Relaxed structures from a DFT study of Na on In's site in InP (F-43m)

They can include metastable forms and reference structures, such as a clean host or a free molecule. Learned potentials proposed many of the starting structures, and made any amorphous part.

A periodic cell (In255NaP256, charge -2), relaxed in r2SCAN:
512
Lattice="0 0 23.6271 23.6271 0 0 0 23.6271 0" pbc="T T T"
In -0.001 0.002 0.002
In 11.76 0.006 0.005
In 17.703 0.013 0.013
In 8.866 2.9 0.005
In 2.962 2.952 0.003
In 14.76 3.006 0.006
In 20.664 2.955 0.003
In 0 5.905 0.002
In 5.923 5.894 0.013
In 11.866 5.901 0.006
In 8.872 8.844 0.013
In 2.955 8.857 0.001
In 20.675 8.861 -0.001
In 0.001 11.813 -0.001
In 5.91 11.812 0.001
In 11.815 11.804 0.003
In 17.72 11.815 -0.001
In 2.954 14.766 -0.001
In 8.862 14.767 0.002
In 14.765 14.767 0.002
In 20.673 14.768 -0.001
In -0.001 17.721 -0.001
In 5.906 17.719 -0.002
In 11.811 17.73 0.002
In 17.717 17.722 0.001
In 2.952 20.673 -0.002
In 14.754 20.69 0.012
In 20.672 20.677 0.001
P 10.289 1.429 1.428
P 13.337 4.478 1.429
P 4.439 1.478 1.478
P 16.225 1.475 1.475
P 22.147 1.477 1.477
P 1.479 4.43 1.477
P 7.402 4.432 1.475
P 19.188 4.429 1.478
P 4.43 7.384 1.473
P 10.335 7.366 1.475
P 16.273 7.413 1.478
P 22.149 7.383 1.478
P 1.476 10.338 1.475
P 7.382 10.337 1.473
P 13.289 10.329 1.478
P 19.211 10.352 1.474
P 4.429 13.291 1.475
P 10.337 13.288 1.477
P 16.243 13.289 1.477
P 22.154 13.294 1.474
P 1.472 16.24 1.474
P 7.384 16.245 1.477
P 13.29 16.246 1.477
P 19.197 16.243 1.475
P 4.415 19.182 1.474
P 10.338 19.206 1.477
P 16.244 19.197 1.473
P 22.151 19.197 1.475
P 7.354 22.121 1.477
P 19.196 22.149 1.473
P 1.478 22.151 1.477
P 13.291 22.169 1.475
In 8.866 0.006 2.9
In 14.76 5.901 2.901
In 2.962 0.003 2.951
In 14.761 0.006 3.006
In 20.664 0.003 2.955
In -0.001 2.953 2.953
In 5.937 2.954 2.953
Na 11.813 2.953 2.953
In 17.69 2.953 2.953
In 2.962 5.904 2.955
In 8.866 5.901 3.006
In 20.664 5.904 2.951
In 11.813 8.831 2.953
In 0 8.858 2.953
In 5.891 8.875 2.956
In 17.735 8.875 2.951
In 2.946 11.821 2.952
In 8.862 11.804 2.955
In 14.764 11.804 2.951
In 20.68 11.821 2.954
In -0.001 14.767 2.953
In 5.909 14.767 2.953
In 11.814 14.767 2.953
In 17.718 14.767 2.953
In 2.946 17.713 2.954
In 8.863 17.73 2.951
In 14.764 17.73 2.955
In 20.68 17.713 2.952
In 0 20.676 2.953
In 5.892 20.659 2.95
In 11.814 20.704 2.953
In 17.735 20.659 2.955
P 1.479 1.477 4.429
P 7.402 1.476 4.431
P 19.188 1.478 4.429
P 4.439 4.429 4.428
P 16.225 4.431 4.431
P 22.147 4.43 4.43
P 1.478 7.383 4.429
P 7.353 7.414 4.429
P 13.291 7.366 4.431
P 19.196 7.385 4.433
P 10.338 10.329 4.429
P 16.244 10.337 4.433
P 22.151 10.338 4.431
P 4.415 10.352 4.432
P 1.472 13.295 4.432
P 7.384 13.29 4.429
P 13.29 13.288 4.43
P 19.197 13.292 4.431
P 4.43 16.243 4.431
P 10.337 16.247 4.429
P 16.243 16.245 4.429
P 22.154 16.24 4.433
P 1.476 19.197 4.431
P 7.383 19.198 4.433
P 13.289 19.206 4.428
P 19.211 19.182 4.432
P 16.274 22.121 4.429
P 4.431 22.15 4.433
P 10.336 22.169 4.43
P 22.149 22.151 4.429
P 13.338 1.429 4.477
P 10.289 4.479 4.477
In 0 0.002 5.904
In 5.924 0.013 5.893
In 11.866 0.006 5.9
In 14.761 2.9 5.901
In 2.962 2.956 5.903
In 8.866 3.007 5.9
In 20.664 2.951 5.904
In -0.001 5.905 5.904
In 5.914 5.911 5.91
In 11.76 5.902 5.901
In 17.703 5.894 5.894
In 14.754 8.844 5.894
In 2.952 8.861 5.908
In 8.856 8.853 5.91
In 20.672 8.857 5.906
In -0.001 11.813 5.907
In 5.906 11.815 5.908
In 11.811 11.804 5.904
In 17.717 11.812 5.906
In 2.954 14.768 5.907
In 8.862 14.768 5.904
In 14.765 14.767 5.905
In 20.673 14.766 5.907
In 0.001 17.721 5.907
In 5.911 17.723 5.905
In 11.815 17.73 5.904
In 17.72 17.719 5.908
In 2.956 20.678 5.905
In 8.873 20.691 5.893
In 14.77 20.682 5.91
In 20.675 20.673 5.908
In 17.712 23.623 5.91
P 4.431 1.474 7.383
P 10.336 1.476 7.364
P 16.273 1.477 7.413
P 22.149 1.478 7.382
P 1.478 4.43 7.382
P 7.354 4.43 7.413
P 13.291 4.432 7.365
P 19.196 4.433 7.384
P 4.425 7.387 7.386
P 10.337 7.414 7.413
P 16.242 7.382 7.382
P 22.152 7.385 7.384
P 1.474 10.339 7.385
P 7.38 10.343 7.386
P 13.293 10.337 7.384
P 19.197 10.337 7.384
P 4.428 13.293 7.385
P 10.338 13.29 7.382
P 16.244 13.293 7.384
P 22.15 13.29 7.385
P 1.477 16.245 7.385
P 7.383 16.242 7.384
P 13.289 16.245 7.382
P 19.199 16.242 7.386
P 4.431 19.198 7.383
P 10.334 19.198 7.384
P 16.246 19.192 7.386
P 22.152 19.195 7.385
P 1.475 22.15 7.384
P 13.29 22.121 7.413
P 19.202 22.147 7.386
P 7.386 22.153 7.381
In 8.873 0.013 8.843
In 11.814 2.954 8.83
In 14.754 5.894 8.843
In 2.955 0.002 8.856
In 20.675 -0.001 8.86
In 0 2.954 8.858
In 5.892 2.956 8.874
In 17.735 2.951 8.875
In 2.952 5.908 8.86
In 8.856 5.911 8.852
In 20.672 5.906 8.856
In -0.001 8.861 8.86
In 5.907 8.861 8.86
In 11.811 8.875 8.875
In 17.714 8.855 8.854
In 2.953 11.814 8.86
In 8.859 11.815 8.86
In 14.766 11.812 8.857
In 20.672 11.812 8.859
In 0 14.768 8.859
In 5.907 14.768 8.86
In 11.813 14.767 8.858
In 17.72 14.766 8.861
In 2.956 17.723 8.858
In 8.861 17.723 8.856
In 14.768 17.719 8.861
In 20.674 17.721 8.86
In 0.001 20.674 8.86
In 5.913 20.68 8.854
In 11.816 20.659 8.875
In 17.72 20.674 8.86
In 14.77 23.624 8.852
P 1.476 1.476 10.337
P 7.383 1.474 10.335
P 13.289 1.478 10.328
P 10.338 4.429 10.328
P 16.244 4.434 10.336
P 22.151 4.431 10.337
P 1.474 7.386 10.338
P 7.38 7.387 10.342
P 13.293 7.385 10.336
P 19.196 7.384 10.336
P 4.428 10.339 10.338
P 16.244 10.337 10.336
P 22.15 10.338 10.337
P 1.476 13.291 10.338
P 7.381 13.293 10.338
P 13.291 13.292 10.337
P 19.198 13.29 10.338
P 4.429 16.245 10.337
P 10.336 16.243 10.337
P 16.246 16.242 10.339
P 22.151 16.243 10.338
P 1.478 19.197 10.337
P 7.383 19.198 10.336
P 19.199 19.196 10.338
P 16.246 22.148 10.342
P 22.152 22.149 10.338
P 4.431 22.151 10.336
P 10.334 22.15 10.336
P 19.211 1.474 10.351
P 4.415 4.433 10.351
P 10.334 10.352 10.351
P 13.292 19.183 10.351
In 0.001 0 11.812
In 5.911 0.002 11.811
In 11.815 0.003 11.804
In 17.72 -0.001 11.815
In 2.946 2.953 11.82
In 8.863 2.956 11.804
In 14.764 2.952 11.804
In 20.68 2.955 11.82
In -0.001 5.907 11.812
In 5.906 5.908 11.814
In 11.811 5.904 11.804
In 17.717 5.906 11.812
In 2.953 8.86 11.813
In 8.859 8.861 11.814
In 14.766 8.857 11.812
In 20.672 8.859 11.811
In 0 11.813 11.813
In 5.906 11.814 11.813
In 11.814 11.821 11.821
In 17.719 11.812 11.811
In 2.954 14.768 11.813
In 8.859 14.768 11.813
In 14.767 14.766 11.813
In 20.673 14.767 11.813
In 0.001 17.721 11.813
In 5.908 17.723 11.811
In 11.813 17.713 11.82
In 17.72 17.72 11.814
In 2.956 20.676 11.811
In 8.862 20.678 11.811
In 14.768 20.673 11.814
In 20.674 20.674 11.813
P 4.43 1.476 13.291
P 10.337 1.478 13.287
P 16.242 1.478 13.289
P 22.154 1.474 13.294
P 1.472 4.433 13.294
P 7.384 4.43 13.289
P 13.29 4.43 13.287
P 19.197 4.431 13.291
P 4.428 7.386 13.292
P 10.337 7.383 13.289
P 16.244 7.385 13.292
P 22.15 7.385 13.29
P 1.476 10.338 13.291
P 7.381 10.339 13.292
P 13.291 10.337 13.291
P 19.198 10.338 13.289
P 4.429 13.291 13.291
P 10.334 13.294 13.294
P 16.245 13.29 13.29
P 22.151 13.291 13.29
P 1.477 16.244 13.29
P 7.382 16.245 13.289
P 13.293 16.24 13.294
P 19.198 16.243 13.291
P 4.43 19.197 13.289
P 10.336 19.197 13.291
P 16.246 19.195 13.292
P 22.151 19.196 13.29
P 1.477 22.149 13.289
P 19.199 22.149 13.292
P 7.383 22.15 13.292
P 13.289 22.152 13.289
In 2.954 0 14.766
In 8.863 0.003 14.766
In 14.765 0.002 14.767
In 20.673 0 14.768
In -0.001 2.954 14.767
In 5.909 2.954 14.767
In 11.814 2.954 14.767
In 17.718 2.954 14.767
In 2.954 5.907 14.767
In 8.862 5.905 14.767
In 14.765 5.905 14.767
In 20.673 5.907 14.766
In 0 8.86 14.767
In 5.907 8.86 14.767
In 11.813 8.858 14.767
In 17.721 8.86 14.766
In 2.954 11.813 14.767
In 8.859 11.813 14.768
In 14.768 11.813 14.766
In 20.673 11.813 14.766
In 0 14.767 14.767
In 5.907 14.767 14.767
In 11.813 14.767 14.767
In 17.719 14.767 14.767
In 2.954 17.721 14.766
In 8.859 17.721 14.766
In 14.768 17.721 14.768
In 20.673 17.721 14.767
In 0 20.675 14.766
In 5.907 20.674 14.765
In 11.814 20.676 14.767
In 17.721 20.674 14.768
P 1.472 1.474 16.239
P 7.384 1.478 16.244
P 13.29 1.477 16.246
P 19.197 1.476 16.242
P 4.429 4.431 16.242
P 10.337 4.43 16.246
P 16.242 4.429 16.245
P 22.154 4.433 16.24
P 1.477 7.385 16.244
P 7.383 7.384 16.241
P 13.289 7.383 16.245
P 19.199 7.386 16.242
P 4.429 10.338 16.244
P 10.335 10.337 16.243
P 16.246 10.339 16.242
P 22.151 10.338 16.243
P 1.477 13.291 16.243
P 7.382 13.29 16.244
P 13.293 13.294 16.24
P 19.198 13.291 16.243
P 4.429 16.243 16.242
P 10.334 16.24 16.239
P 16.245 16.244 16.244
P 22.151 16.244 16.243
P 1.476 19.196 16.242
P 7.381 19.195 16.241
P 13.291 19.197 16.242
P 19.198 19.196 16.244
P 4.428 22.149 16.241
P 16.244 22.15 16.241
P 22.15 22.149 16.244
P 10.338 22.152 16.244
In -0.001 0 17.721
In 5.906 -0.001 17.719
In 11.811 0.003 17.73
In 17.716 0.001 17.722
In 2.946 2.954 17.713
In 8.862 2.952 17.73
In 14.764 2.955 17.73
In 20.68 2.953 17.713
In 0.001 5.908 17.721
In 5.91 5.906 17.722
In 11.815 5.904 17.73
In 17.72 5.908 17.719
In 2.955 8.859 17.722
In 8.861 8.857 17.722
In 14.768 8.861 17.719
In 20.674 8.86 17.72
In 0 11.813 17.72
In 5.908 11.812 17.722
In 11.812 11.82 17.713
In 17.721 11.814 17.72
In 2.954 14.767 17.72
In 8.859 14.766 17.721
In 14.767 14.768 17.721
In 20.673 14.768 17.72
In 0 17.721 17.72
In 5.906 17.721 17.72
In 11.814 17.713 17.713
In 17.719 17.722 17.722
In 2.953 20.674 17.72
In 8.859 20.673 17.719
In 14.766 20.677 17.722
In 20.672 20.675 17.722
P 4.415 1.474 19.182
P 10.338 1.478 19.205
P 16.244 1.473 19.197
P 22.151 1.476 19.196
P 1.475 4.431 19.196
P 7.382 4.434 19.198
P 13.289 4.429 19.206
P 19.211 4.432 19.183
P 4.43 7.384 19.197
P 10.333 7.384 19.198
P 16.246 7.386 19.192
P 22.152 7.386 19.195
P 1.477 10.338 19.196
P 7.383 10.336 19.197
P 19.199 10.338 19.195
P 13.292 10.351 19.182
P 4.429 13.289 19.196
P 10.335 13.291 19.196
P 16.246 13.292 19.195
P 22.151 13.291 19.196
P 1.476 16.243 19.196
P 7.381 16.242 19.195
P 13.291 16.242 19.196
P 19.198 16.244 19.196
P 4.428 19.196 19.195
P 10.334 19.182 19.182
P 16.244 19.198 19.197
P 22.15 19.196 19.196
P 1.475 22.148 19.195
P 7.38 22.148 19.191
P 13.293 22.149 19.197
P 19.196 22.15 19.197
In 2.952 -0.001 20.673
In 14.754 0.013 20.69
In 20.672 0.001 20.677
In -0.001 2.953 20.676
In 5.891 2.951 20.659
In 11.813 2.953 20.704
In 17.734 2.956 20.659
In 2.955 5.906 20.677
In 8.872 5.894 20.69
In 14.77 5.91 20.682
In 20.674 5.908 20.673
In 0.001 8.86 20.673
In 5.912 8.854 20.679
In 11.816 8.875 20.659
In 17.72 8.86 20.674
In 2.955 11.811 20.675
In 8.861 11.812 20.677
In 14.768 11.814 20.673
In 20.674 11.814 20.673
In 0 14.767 20.674
In 5.906 14.766 20.673
In 11.813 14.767 20.676
In 17.721 14.768 20.673
In 2.953 17.72 20.673
In 8.859 17.719 20.673
In 14.766 17.722 20.677
In 20.672 17.722 20.675
In -0.001 20.674 20.673
In 5.907 20.674 20.673
In 11.811 20.659 20.658
In 17.714 20.679 20.679
In 8.856 23.624 20.681
P 7.353 1.478 22.12
P 19.196 1.473 22.149
P 4.43 4.434 22.15
P 16.273 4.429 22.121
P 1.474 7.384 22.15
P 13.289 7.413 22.121
P 19.202 7.386 22.148
P 4.43 10.336 22.15
P 10.333 10.336 22.149
P 16.246 10.342 22.147
P 22.152 10.339 22.148
P 1.477 13.29 22.148
P 7.383 13.292 22.149
P 19.199 13.292 22.148
P 4.428 16.242 22.148
P 16.244 16.241 22.149
P 22.15 16.244 22.148
P 1.475 19.195 22.148
P 7.38 19.192 22.147
P 13.293 19.197 22.149
P 19.197 19.197 22.15
P 4.425 22.147 22.147
P 10.337 22.121 22.12
P 22.153 22.15 22.149
P 1.478 1.478 22.151
P 13.291 1.475 22.169
P 10.335 4.431 22.169
P 22.149 4.429 22.151
P 7.385 7.382 22.152
P 13.289 13.289 22.151
P 10.337 16.245 22.151
P 16.242 22.152 22.152
In 17.712 5.91 23.624
In 14.77 8.852 23.624
In 8.856 20.682 23.623
In 5.914 23.624 23.623
